Relaxed structures from a DFT study of the etch step CH3Cl(g) → CH3 (on 2 Cu) + Cl (on 4 Cu) (CH3Cl breaking its C-Cl bond) on bare Cu(100)

They can include metastable forms and reference structures, such as a clean host or a free molecule. Learned potentials proposed many of the starting structures, and made any amorphous part.

A slab (CClCu64H3), relaxed in r2SCAN+rVV10 with the first 32 atoms held:
69
Lattice="10.07 0 0 0 10.07 0 0 0 22.5" pbc="T T F"
Cu 1.259 1.259 6
Cu 3.776 1.259 6
Cu 6.294 1.259 6
Cu 8.811 1.259 6
Cu 1.259 3.776 6
Cu 3.776 3.776 6
Cu 6.294 3.776 6
Cu 8.811 3.776 6
Cu 1.259 6.294 6
Cu 3.776 6.294 6
Cu 6.294 6.294 6
Cu 8.811 6.294 6
Cu 1.259 8.811 6
Cu 3.776 8.811 6
Cu 6.294 8.811 6
Cu 8.811 8.811 6
Cu 0 0 7.78
Cu 2.518 0 7.78
Cu 5.035 0 7.78
Cu 7.552 0 7.78
Cu 0 2.518 7.78
Cu 2.518 2.518 7.78
Cu 5.035 2.518 7.78
Cu 7.552 2.518 7.78
Cu 0 5.035 7.78
Cu 2.518 5.035 7.78
Cu 5.035 5.035 7.78
Cu 7.552 5.035 7.78
Cu 0 7.552 7.78
Cu 2.518 7.552 7.78
Cu 5.035 7.552 7.78
Cu 7.552 7.552 7.78
Cu 1.255 1.256 9.575
Cu 3.773 1.257 9.569
Cu 6.297 1.256 9.567
Cu 8.815 1.257 9.575
Cu 1.26 3.772 9.573
Cu 3.785 3.787 9.593
Cu 6.284 3.789 9.593
Cu 8.813 3.772 9.568
Cu 1.259 6.295 9.571
Cu 3.789 6.282 9.595
Cu 6.283 6.285 9.592
Cu 8.814 6.299 9.57
Cu 1.259 8.812 9.577
Cu 3.774 8.81 9.572
Cu 6.296 8.811 9.573
Cu 8.815 8.814 9.577
Cu 0.001 0.001 11.32
Cu 5.036 0.001 11.314
Cu 7.55 0.003 11.313
Cu 2.516 2.513 11.308
Cu 5.035 2.487 11.296
Cu 7.552 2.518 11.301
Cu 10.067 2.521 11.315
Cu -0.001 5.035 11.311
Cu 2.491 5.035 11.307
Cu 7.584 5.036 11.295
Cu 0 7.549 11.314
Cu 2.516 7.552 11.309
Cu 5.035 7.58 11.307
Cu 7.557 7.555 11.307
Cu 2.521 10.068 11.313
Cu 5.039 5.033 11.416
Cl 4.941 5.134 13.867
H 5.955 3.014 14.132
H 7.156 4.34 14.105
C 6.197 4.009 14.497
H 6.161 4.063 15.581

A slab (CClCu64H3), relaxed in r2SCAN+rVV10 with the first 32 atoms held:
69
Lattice="10.07 0 0 0 10.07 0 0 0 22.5" pbc="T T F"
Cu 1.259 1.259 6
Cu 3.776 1.259 6
Cu 6.294 1.259 6
Cu 8.811 1.259 6
Cu 1.259 3.776 6
Cu 3.776 3.776 6
Cu 6.294 3.776 6
Cu 8.811 3.776 6
Cu 1.259 6.294 6
Cu 3.776 6.294 6
Cu 6.294 6.294 6
Cu 8.811 6.294 6
Cu 1.259 8.811 6
Cu 3.776 8.811 6
Cu 6.294 8.811 6
Cu 8.811 8.811 6
Cu 0 0 7.78
Cu 2.518 0 7.78
Cu 5.035 0 7.78
Cu 7.552 0 7.78
Cu 0 2.518 7.78
Cu 2.518 2.518 7.78
Cu 5.035 2.518 7.78
Cu 7.552 2.518 7.78
Cu 0 5.035 7.78
Cu 2.518 5.035 7.78
Cu 5.035 5.035 7.78
Cu 7.552 5.035 7.78
Cu 0 7.552 7.78
Cu 2.518 7.552 7.78
Cu 5.035 7.552 7.78
Cu 7.552 7.552 7.78
Cu 1.257 1.256 9.577
Cu 3.773 1.259 9.573
Cu 6.295 1.261 9.574
Cu 8.813 1.256 9.577
Cu 1.257 3.771 9.568
Cu 3.788 3.786 9.592
Cu 6.283 3.786 9.593
Cu 8.811 3.773 9.571
Cu 1.257 6.298 9.568
Cu 3.787 6.286 9.591
Cu 6.284 6.285 9.593
Cu 8.811 6.297 9.571
Cu 1.255 8.815 9.575
Cu 3.775 8.811 9.573
Cu 6.296 8.81 9.575
Cu 8.814 8.814 9.576
Cu 0 -0.001 11.318
Cu 2.52 -0.001 11.313
Cu 5.034 0.002 11.313
Cu 7.55 0 11.313
Cu 0.001 2.521 11.313
Cu 2.516 2.518 11.307
Cu 5.032 2.495 11.312
Cu 7.553 2.516 11.308
Cu 0.001 5.035 11.31
Cu 2.488 5.034 11.291
Cu 7.581 5.034 11.302
Cu 0.002 7.549 11.313
Cu 2.513 7.553 11.303
Cu 5.033 7.581 11.31
Cu 7.557 7.554 11.306
Cu 5.033 5.03 11.405
Cl 5.167 5.257 13.847
H 2.856 5.749 13.918
H 3.205 4.055 14.391
C 3.499 5.094 14.504
H 3.535 5.396 15.546
